Relaxed crystal structures

LiMnS2 (I-42d), relaxed in r2SCAN:
{"group": "I-42d", "cell": {"a": 5.546, "c": 10.604}, "sites": [["Li", "4a", 0, 0, 0], ["Mn", "4b", 0, 0, 0.5], ["S", "8d", 0.2739, 0.25, 0.125]]}
